Relaxed point defects in MoW2Se3S3 (Cmc21)

Each is one defect in a periodic cell, named by the atoms that it adds and removes. Nearby atoms may have rearranged, and its site needn't be the most stable one. Unless it was free, the lattice is the bulk crystal's, which may come from another functional.

One W vacancy (Mo8S24Se24W15), relaxed in r2SCAN+rVV10:
71
Lattice="9.7089 5.6054 0 -19.4178 0 0 0 0 12.7669" pbc="T T T"
Se -11.342 0.915 1.501
Se -8.067 0.934 1.501
Se -1.655 0.911 1.505
Se -4.858 0.979 1.505
Se -12.998 3.699 1.543
Se -3.198 3.72 1.505
Se 0.059 3.714 1.543
Se -9.721 3.761 1.501
Se -6.482 3.803 1.543
Se -14.602 0.91 1.559
Se 1.614 0.981 1.558
Se 3.277 3.721 1.557
Mo -0.021 1.808 3.2
Mo -9.71 1.87 3.169
W -6.473 1.911 3.206
W -3.237 1.87 3.215
Mo -4.792 4.686 3.201
W -1.584 4.652 3.206
Mo 4.81 4.722 3.201
W 8.054 4.653 3.207
W -12.934 1.807 3.276
W -8.152 4.693 3.275
W 1.665 4.715 3.275
S -11.268 0.906 4.728
S -1.652 0.901 4.739
S -8.095 1.002 4.727
S -4.869 0.983 4.739
S -9.766 3.702 4.728
S -3.189 3.727 4.739
S 0.039 3.71 4.73
S 6.427 3.719 4.731
S -6.468 3.787 4.731
S -17.855 0.851 4.758
S -14.462 0.93 4.76
S 3.189 3.829 4.758
Se -12.944 1.867 7.89
Se -9.709 1.867 7.897
Se -6.475 1.87 7.895
Se -3.235 1.869 7.894
Se 0 1.865 7.891
Se 3.235 1.869 7.888
Se -8.091 4.672 7.89
Se -4.854 4.671 7.891
Se -1.618 4.672 7.894
Se 1.62 4.672 7.89
Se 4.853 4.67 7.891
Se 8.089 4.67 7.895
Mo -14.563 0.934 9.584
W -11.328 0.934 9.594
W -8.091 0.933 9.594
Mo -4.855 0.934 9.587
W -1.618 0.934 9.592
W 1.618 0.934 9.59
Mo -9.709 3.737 9.588
W -6.473 3.739 9.591
W -3.237 3.737 9.592
Mo 0.001 3.735 9.586
W 3.236 3.736 9.59
W 6.47 3.736 9.591
S -12.943 1.87 11.115
S -9.709 1.862 11.118
S -6.478 1.874 11.115
S -3.231 1.872 11.115
S 0.001 1.861 11.117
S 3.231 1.871 11.113
S -8.085 4.677 11.115
S -4.854 4.666 11.117
S -1.622 4.672 11.115
S 1.626 4.672 11.115
S 4.852 4.664 11.116
S 8.082 4.673 11.115
